Relaxed structures: Pm-3m HoRh(100) on Fm-3m SrTe(100)

2 cells of HoRh(100) on 1 of SrTe(100), with [01-1] along [011]; the film is strained by −1.0% and −1.0% in the plane and +1.2% along its normal. The learned potential PET-MAD placed the film on the substrate, for up to three pairs of terminations. DFT then relaxed up to 6 Å on each side of the interface, with the rest of the substrate held and the rest of the film rigid, and the same atoms of each slab alone.

The interface (8 Ho, 8 Rh, 6 Sr and 6 Te atoms), relaxed in r2SCAN+rVV10:
28
Lattice="4.723 0 0 0 4.723 0 0 0 44.8" pbc="T T F"
Te 0.004 0.004 7.108
Sr 2.368 2.364 7.234
Sr 0.007 0.004 10.449
Te 2.365 2.365 10.492
Te 0 0 13.799
Sr 2.361 2.361 13.799
Sr 0 0 17.139
Te 2.361 2.361 17.139
Te 4.712 0.008 20.433
Sr 2.35 2.37 20.514
Sr 4.7 0.02 23.692
Te 2.339 2.382 24.045
Rh 2.333 0.04 25.855
Rh 4.691 2.393 25.855
Ho 4.694 0.034 27.36
Ho 2.332 2.397 27.372
Rh 2.332 0.035 29.11
Rh 4.693 2.397 29.11
Ho 4.693 0.036 30.761
Ho 2.331 2.397 30.761
Rh 2.331 0.036 32.469
Rh 4.693 2.397 32.469
Ho 4.695 0.037 34.195
Ho 2.334 2.399 34.195
Rh 2.329 0.032 36.004
Rh 4.691 2.394 36.004
Ho 4.692 0.033 37.608
Ho 2.331 2.394 37.608

The strained slab of Pm-3m HoRh(100) alone (8 Ho and 8 Rh atoms), relaxed in r2SCAN+rVV10:
16
Lattice="4.723 0 0 0 4.723 0 0 0 25.6" pbc="T T F"
Rh 2.333 0.038 7.123
Rh 4.694 2.4 7.123
Ho 4.695 0.039 8.418
Ho 2.333 2.4 8.418
Rh 2.333 0.039 10.2
Rh 4.695 2.401 10.2
Ho 4.695 0.04 11.799
Ho 2.333 2.401 11.799
Rh 2.333 0.04 13.507
Rh 4.695 2.401 13.507
Ho 4.697 0.041 15.232
Ho 2.336 2.402 15.232
Rh 2.331 0.036 17.041
Rh 4.693 2.397 17.041
Ho 4.694 0.036 18.646
Ho 2.333 2.398 18.646

The interface (8 Ho, 8 Rh, 6 Sr and 6 Te atoms), relaxed in r2SCAN+rVV10:
28
Lattice="4.723 0 0 0 4.723 0 0 0 44.8" pbc="T T F"
Te 0.004 0.004 6.691
Sr 2.368 2.364 6.818
Sr 0.007 0.004 10.033
Te 2.365 2.365 10.076
Te 0 0 13.383
Sr 2.361 2.361 13.383
Sr 0 0 16.723
Te 2.361 2.361 16.723
Te 4.718 4.714 20.045
Sr 2.356 2.352 20.057
Sr 4.713 4.704 23.236
Te 2.351 2.342 23.788
Ho 4.711 2.339 26.429
Ho 2.349 4.701 26.429
Rh 2.349 2.338 28.023
Rh 4.71 4.7 28.009
Ho 4.711 2.338 29.766
Ho 2.349 4.7 29.766
Rh 2.349 2.338 31.455
Rh 4.711 4.7 31.455
Ho 4.711 2.338 33.164
Ho 2.349 4.7 33.164
Rh 2.349 2.336 34.824
Rh 4.71 4.697 34.824
Ho 4.709 2.332 36.627
Ho 2.348 4.693 36.627
Rh 2.347 2.331 38.003
Rh 4.709 4.692 38.003

The strained slab of Pm-3m HoRh(100) alone (8 Ho and 8 Rh atoms), relaxed in r2SCAN+rVV10:
16
Lattice="4.723 0 0 0 4.723 0 0 0 25.6" pbc="T T F"
Ho 4.71 2.335 7.099
Ho 2.349 4.696 7.099
Rh 2.349 2.335 8.613
Rh 4.71 4.697 8.613
Ho 4.71 2.336 10.402
Ho 2.348 4.697 10.402
Rh 2.348 2.336 12.093
Rh 4.71 4.697 12.093
Ho 4.71 2.336 13.802
Ho 2.348 4.697 13.802
Rh 2.348 2.334 15.462
Rh 4.709 4.695 15.462
Ho 4.708 2.329 17.265
Ho 2.347 4.691 17.265
Rh 2.346 2.329 18.641
Rh 4.708 4.69 18.641
